Relaxed structures from a DFT study of an N vacancy in a stack of amorphous Al2O3 between TiN(001) electrodes

They can include metastable forms and reference structures, such as a clean host or a free molecule. Learned potentials proposed many of the starting structures, and made any amorphous part.

A periodic cell (Al68N64O102Ti65), relaxed in r2SCAN:
299
Lattice="10.79 0 0 0 10.79 0 0.0712 -0.8978 25.9764" pbc="T T T"
N 8.296 2.717 0.033
Ti 10.292 3.113 0.03
Ti 7.818 4.779 0
Ti 1.205 5.696 0.029
N 0.836 7.707 0.02
N 9.12 9.346 0.033
N 6.673 0.222 0.067
Ti 8.697 0.618 0.081
Ti 2.07 1.444 0.087
Ti 5.5 6.498 0.066
N 7.476 6.917 0.077
Ti 9.503 7.328 0.051
Ti 2.902 8.163 0.096
Ti 7.119 8.979 0.138
Ti 0.351 9.701 0.122
Ti 4.639 10.633 0.098
Ti 1.638 3.564 2.042
N 3.738 3.974 2.04
Ti 3.337 6.051 2.011
Ti 10.769 1.087 2.13
N 2.076 1.484 2.099
Ti 4.17 1.903 2.057
N 6.234 2.317 2.086
Ti 8.3 2.73 2.091
N 10.369 3.139 2.091
Ti 5.832 4.384 2.119
N 7.887 4.796 2.106
Ti 9.948 5.186 2.108
N 1.244 5.627 2.072
N 5.408 6.46 2.112
Ti 7.468 6.845 2.15
N 9.55 7.284 2.135
Ti 0.857 7.683 2.121
N 2.909 8.12 2.122
Ti 4.975 8.553 2.092
N 7.062 8.954 2.129
Ti 2.484 10.184 2.088
N 4.577 10.622 2.116
Ti 6.663 0.269 2.171
N 8.722 0.655 2.154
Ti 9.147 9.373 2.169
N 0.421 9.78 2.152
N 6.65 0.237 4.25
N 10.796 1.071 4.224
Ti 2.081 1.474 4.194
N 4.147 1.899 4.202
Ti 6.147 2.291 4.219
Ti 10.456 3.163 4.205
N 1.671 3.56 4.193
Ti 3.73 3.984 4.191
N 5.809 4.382 4.202
Ti 7.869 4.868 4.228
N 9.961 5.214 4.205
Ti 1.253 5.642 4.207
N 3.319 6.05 4.197
Ti 5.376 6.452 4.207
N 7.473 6.88 4.249
Ti 2.913 8.115 4.208
N 4.979 8.531 4.204
Ti 0.434 9.78 4.239
N 2.499 10.189 4.209
Ti 4.568 10.605 4.21
Ti 8.749 0.574 4.254
Ti 9.562 7.283 4.259
N 0.839 7.704 4.251
Ti 7.052 8.949 4.269
N 9.137 9.357 4.279
N 4.567 -0.177 6.309
Ti 6.649 0.233 6.335
Ti 10.783 1.074 6.322
N 2.08 1.483 6.301
Ti 4.165 1.912 6.334
N 6.242 2.313 6.293
N 10.378 3.142 6.335
Ti 1.65 3.572 6.34
N 3.734 3.969 6.29
Ti 5.806 4.376 6.28
N 7.895 4.795 6.316
Ti 9.985 5.204 6.295
N 1.248 5.629 6.321
N 5.396 6.455 6.31
N 2.906 8.115 6.336
Ti 4.972 8.537 6.321
N 7.058 8.945 6.348
N 0.419 9.779 6.346
Ti 2.482 10.193 6.334
N 8.718 0.656 6.36
Ti 8.313 2.717 6.376
Ti 3.328 6.028 6.374
Ti 7.475 6.872 6.363
N 9.549 7.289 6.369
Ti 0.837 7.682 6.382
Ti 9.139 9.383 6.384
Ti 4.489 -0.241 8.338
Ti 2.005 1.417 8.328
Ti 6.287 2.381 8.31
Ti 3.811 3.967 8.324
Ti 7.897 4.763 8.34
Ti 5.394 6.451 8.336
Ti 8.812 0.708 8.402
Ti 10.314 3.184 8.414
N 5.824 4.38 8.42
N 9.962 5.238 8.401
Ti 1.216 5.658 8.355
Ti 9.566 7.223 8.377
Ti 2.953 8.18 8.41
N 4.976 8.532 8.446
Ti 6.974 8.938 8.363
Ti 0.466 9.787 8.378
N 6.64 0.231 8.539
N 10.799 1.067 8.492
N 4.154 1.898 8.505
N 8.311 2.729 8.485
N 1.657 3.573 8.498
N 2.479 10.198 8.482
N 3.355 6.035 8.59
N 7.473 6.866 8.608
N 9.143 9.342 8.591
N 0.822 7.688 8.665
Al 6.576 0.363 10.419
Al 4.13 1.897 10.431
Al 1.636 3.51 10.426
O 3.528 3.889 10.446
O 4.657 -0.052 10.471
O 2.195 1.603 10.46
O 6.096 2.229 10.482
O 10.607 3.571 10.509
Al 3.537 5.879 10.505
Al 7.212 6.814 10.503
O 7.224 8.804 10.514
O 8.518 0.343 10.598
O 7.869 5.002 10.622
O 5.405 6.412 10.626
O 2.821 8.116 10.56
Al 9.14 9.315 10.575
O 0.292 9.611 10.615
Al 0.92 7.775 10.695
O 1.569 5.8 10.751
O 9.676 7.49 10.882
Al 1.226 0.237 11.184
Al 6.833 3.644 11.315
Al 9.372 4.348 11.446
Al 3.779 9.386 11.367
O 8.356 2.895 11.939
O 10.726 1.128 12.039
Al 8.915 1.193 12.123
O 6.631 0.05 12.197
O 4.346 1.898 12.241
O 1.667 3.439 12.235
O 2.479 10.301 12.23
O 3.575 6.013 12.325
Al 6.862 9.002 12.318
O 7.269 7.095 12.373
O 5.059 8.617 12.42
Al 5.347 6.453 12.531
O 8.729 9.173 12.543
O 5.963 4.584 12.57
Al 1.827 5.888 12.563
Al 9.181 7.268 12.747
O 0.961 7.513 12.673
O 9.76 5.449 12.839
Al 3.107 2.787 12.996
Al 0.599 2.292 13.136
Al 5.535 0.955 13.215
O 8.877 0.643 13.849
O 2.054 1.613 13.846
O 1.48 5.029 14.038
Al 2.678 -0.161 14.098
O 4.498 -0.09 14.12
O 6.401 2.163 14.067
Al 5.71 3.705 14.068
O 10.121 2.952 14.164
O 3.914 3.664 14.28
O 5.196 7 14.291
Al 1.312 8.286 14.263
O 2.981 8.768 14.346
Al 8.604 9.685 14.348
Al 4.78 8.821 14.378
Al 10.591 4.68 14.476
O 6.784 9.414 14.516
O 9.304 7.973 14.579
O 0.795 9.98 14.665
Al 9.096 1.681 15.277
O 6.262 4.745 15.391
Al 2.618 4.087 15.473
O 9.406 5.46 15.545
Al 4.934 5.955 15.627
O 0.877 7.169 15.552
O 3.208 5.672 15.941
O 2.684 0.474 15.966
O 0.922 3.959 16.048
O 8.387 -0.113 16.146
Al 9.951 7.141 16.116
Al 0.972 0.089 16.154
Al 7.934 4.721 16.182
Al 6.439 10.089 16.243
O 8.115 2.885 16.283
O 4.909 9.076 16.287
O 10.573 1.428 16.364
O 5.802 1.019 16.63
Al 4.014 1.33 16.754
O 3.465 3.054 16.862
Al 1.819 6.255 16.936
O 5.177 6.54 17.24
O 9.869 8.612 17.238
Al 0.35 2.879 17.275
Al 6.815 2.258 17.416
Al 4.202 8.022 17.534
O 7.751 5.719 17.559
O 2.447 7.822 17.638
O 1.068 -0.594 17.801
O 0.183 6.549 17.761
O 7.057 9.433 17.847
Al 8.781 9.892 17.77
O 6.008 3.656 18.128
Al 0.737 8.4 18.112
Al 6.195 5.455 18.218
O 1.934 4.963 18.278
O 3.83 0.743 18.394
O 1.527 2.204 18.407
O 10.066 3.774 18.376
Al 2.851 3.488 18.587
Al 2.085 0.55 18.677
O 7.901 1.492 18.701
Al 0.217 5.278 19.084
O 4.763 8.101 19.203
Al 8.917 2.841 19.352
Al 6.31 8.893 19.362
O 9.273 9.965 19.517
O 5.468 5.511 19.822
O 0.476 8.325 19.875
O 9.641 6.172 20.027
O 5.732 1.912 20.081
O 3.741 3.323 20.101
O 7.757 3.884 20.136
O 5.761 -0.474 20.178
Al 4.324 0.739 20.209
Al 6.989 0.785 20.199
Al 5.702 3.685 20.157
O 7.543 7.991 20.183
Al 9.434 8.012 20.245
O 2.48 0.232 20.281
O 10.015 1.948 20.419
Al 4.505 6.845 20.52
O 0.913 4.476 20.602
O 2.778 6.733 20.69
Al 9.658 0.248 20.931
Al 8.654 5.117 21.052
Al 1.714 8.042 21.144
Al 0.203 3.061 21.486
O 7.987 0.371 21.577
Al 1.65 5.42 21.941
O 5.359 7.562 21.884
O 0.172 0.041 22.027
Al 2.023 0.38 21.977
O 3.992 1.111 21.984
O 1.73 2.32 22.044
Al 3.778 3.099 22.032
O 5.57 3.703 21.985
Al 7.275 7.691 21.978
O 9.164 8.196 22.004
O 9.665 4.093 22.069
O 7.49 5.91 22.068
O 2.38 9.321 22.101
O 0.822 6.95 22.231
O 3.226 4.834 22.45
Al 6.61 4.672 23.068
Al 10.348 7.672 23.23
Al 7.412 -0.198 23.282
O 6.836 8.832 23.337
O 0.954 4.416 23.57
Al 5.066 8.165 23.606
Al 4.426 0.885 23.786
O 6.213 0.969 23.833
O 3.568 2.649 23.846
Al 9.791 4.49 23.849
Al 10.726 0.133 23.887
O 1.987 0.359 23.862
O 10.683 2.02 23.933
Al 1.625 2.653 23.913
Al 3.731 5.634 23.921
O 5.484 5.7 23.946
O 3.308 7.4 23.86
Al 2.459 9.202 23.906
O 4.294 9.784 23.906
O 8.971 -0.223 24.023
O 7.975 4.046 23.992
O 9.658 6.291 24.012
O 0.508 8.986 24.005
N 3.383 5.173 25.715
N 4.231 0.976 25.833
N 10.02 4.299 25.843
N 5.134 7.713 25.805
N 0.074 0.147 25.947
N 1.732 2.657 25.859
N 5.884 3.493 25.945
N 2.54 9.275 25.899
Ti 6.361 1.409 25.968
Ti 3.896 3.059 25.957
